Relaxed structures: Rb2PdBrCl2I

In Rb2PdBrCl2I, every Pd atom was replaced by Ni, Cu or Pt. Each began in the structure of Rb2PdBrCl2I, and the atoms and the lattice relaxed within its symmetry.

Rb2PdBrCl2I (Amm2), relaxed in PBEsol (VASP):
{"group": "Amm2", "cell": {"a": 4.503, "b": 11.266, "c": 9.581}, "sites": [["Br", "2b", 0.5, 0, 0.9978], ["Cl", "4e", 0.5, 0.2039, 0.2544], ["I", "2b", 0.5, 0, 0.5248], ["Pd", "2b", 0.5, 0, 0.2552], ["Rb", "4d", 0, 0.236, 0.0013]]}

Rb2NiBrCl2I (Amm2), relaxed in PBEsol (VASP):
{"group": "Amm2", "cell": {"a": 4.519, "b": 11.128, "c": 9.464}, "sites": [["Br", "2b", 0.5, 0, 0.0067], ["Cl", "4e", 0.5, 0.1944, 0.2543], ["I", "2b", 0.5, 0, 0.5179], ["Ni", "2b", 0.5, 0, 0.2547], ["Rb", "4d", 0, 0.236, 0.0006]]}

Rb2NiBrCl2I (Amm2), relaxed in r2SCAN (VASP):
{"group": "Amm2", "cell": {"a": 4.541, "b": 11.345, "c": 9.561}, "sites": [["Br", "2b", 0.5, 0, 0.0061], ["Cl", "4e", 0.5, 0.1929, 0.2542], ["I", "2b", 0.5, 0, 0.52], ["Ni", "2b", 0.5, 0, 0.2551], ["Rb", "4d", 0, 0.2357, 0.9998]]}

Rb2CuBrCl2I (Amm2), spin-polarized, not the ground state, relaxed in PBEsol (VASP):
{"group": "Amm2", "cell": {"a": 4.44, "b": 11.303, "c": 9.72}, "sites": [["Br", "2b", 0.5, 0, 0.0017], ["Cl", "4e", 0.5, 0.1978, 0.2543], ["Cu", "2b", 0.5, 0, 0.2549], ["I", "2b", 0.5, 0, 0.5247], ["Rb", "4d", 0, 0.236, 0.9996]]}

Rb2CuBrCl2I (Amm2), spin-polarized, not the ground state, relaxed in r2SCAN (VASP):
{"group": "Amm2", "cell": {"a": 4.466, "b": 11.511, "c": 9.834}, "sites": [["Br", "2b", 0.5, 0, 0.0024], ["Cl", "4e", 0.5, 0.1959, 0.2541], ["Cu", "2b", 0.5, 0, 0.2555], ["I", "2b", 0.5, 0, 0.5252], ["Rb", "4d", 0, 0.2357, 0.9989]]}

Rb2PtBrCl2I (Amm2), relaxed in PBEsol (VASP):
{"group": "Amm2", "cell": {"a": 4.555, "b": 11.191, "c": 9.524}, "sites": [["Br", "2b", 0.5, 0, 0.9966], ["Cl", "4e", 0.5, 0.2053, 0.2538], ["I", "2b", 0.5, 0, 0.5263], ["Pt", "2b", 0.5, 0, 0.2553], ["Rb", "4d", 0, 0.2364, 0.0017]]}

Rb2PtBrCl2I (Amm2), relaxed in r2SCAN (VASP):
{"group": "Amm2", "cell": {"a": 4.58, "b": 11.392, "c": 9.599}, "sites": [["Br", "2b", 0.5, 0, 0.9963], ["Cl", "4e", 0.5, 0.2035, 0.2539], ["I", "2b", 0.5, 0, 0.5269], ["Pt", "2b", 0.5, 0, 0.2558], ["Rb", "4d", 0, 0.2357, 0.0011]]}

Rb2NiBrCl2I (Amm2), held on the lattice of Rb2PdBrCl2I, relaxed in HSE06 (VASP):
{"group": "Amm2", "cell": {"a": 4.581, "b": 11.539, "c": 9.904}, "sites": [["Br", "2b", 0.5, 0, 0.0146], ["Cl", "4e", 0.5, 0.1903, 0.254], ["I", "2b", 0.5, 0, 0.5106], ["Ni", "2b", 0.5, 0, 0.2546], ["Rb", "4d", 0, 0.2368, 0.0006]]}

Rb2NiBrCl2I (Amm2), held on the lattice of Rb2PdBrCl2I, relaxed in PBEsol (VASP):
{"group": "Amm2", "cell": {"a": 4.502, "b": 11.266, "c": 9.586}, "sites": [["Br", "2b", 0.5, 0, 0.0097], ["Cl", "4e", 0.5, 0.1923, 0.2543], ["I", "2b", 0.5, 0, 0.5145], ["Ni", "2b", 0.5, 0, 0.2545], ["Rb", "4d", 0, 0.2361, 0.0009]]}

Rb2NiBrCl2I (Amm2), held on the lattice of Rb2PdBrCl2I, relaxed in r2SCAN (VASP):
{"group": "Amm2", "cell": {"a": 4.523, "b": 11.482, "c": 9.677}, "sites": [["Br", "2b", 0.5, 0, 0.0089], ["Cl", "4e", 0.5, 0.191, 0.2541], ["I", "2b", 0.5, 0, 0.5167], ["Ni", "2b", 0.5, 0, 0.2549], ["Rb", "4d", 0, 0.2358, 0.0002]]}
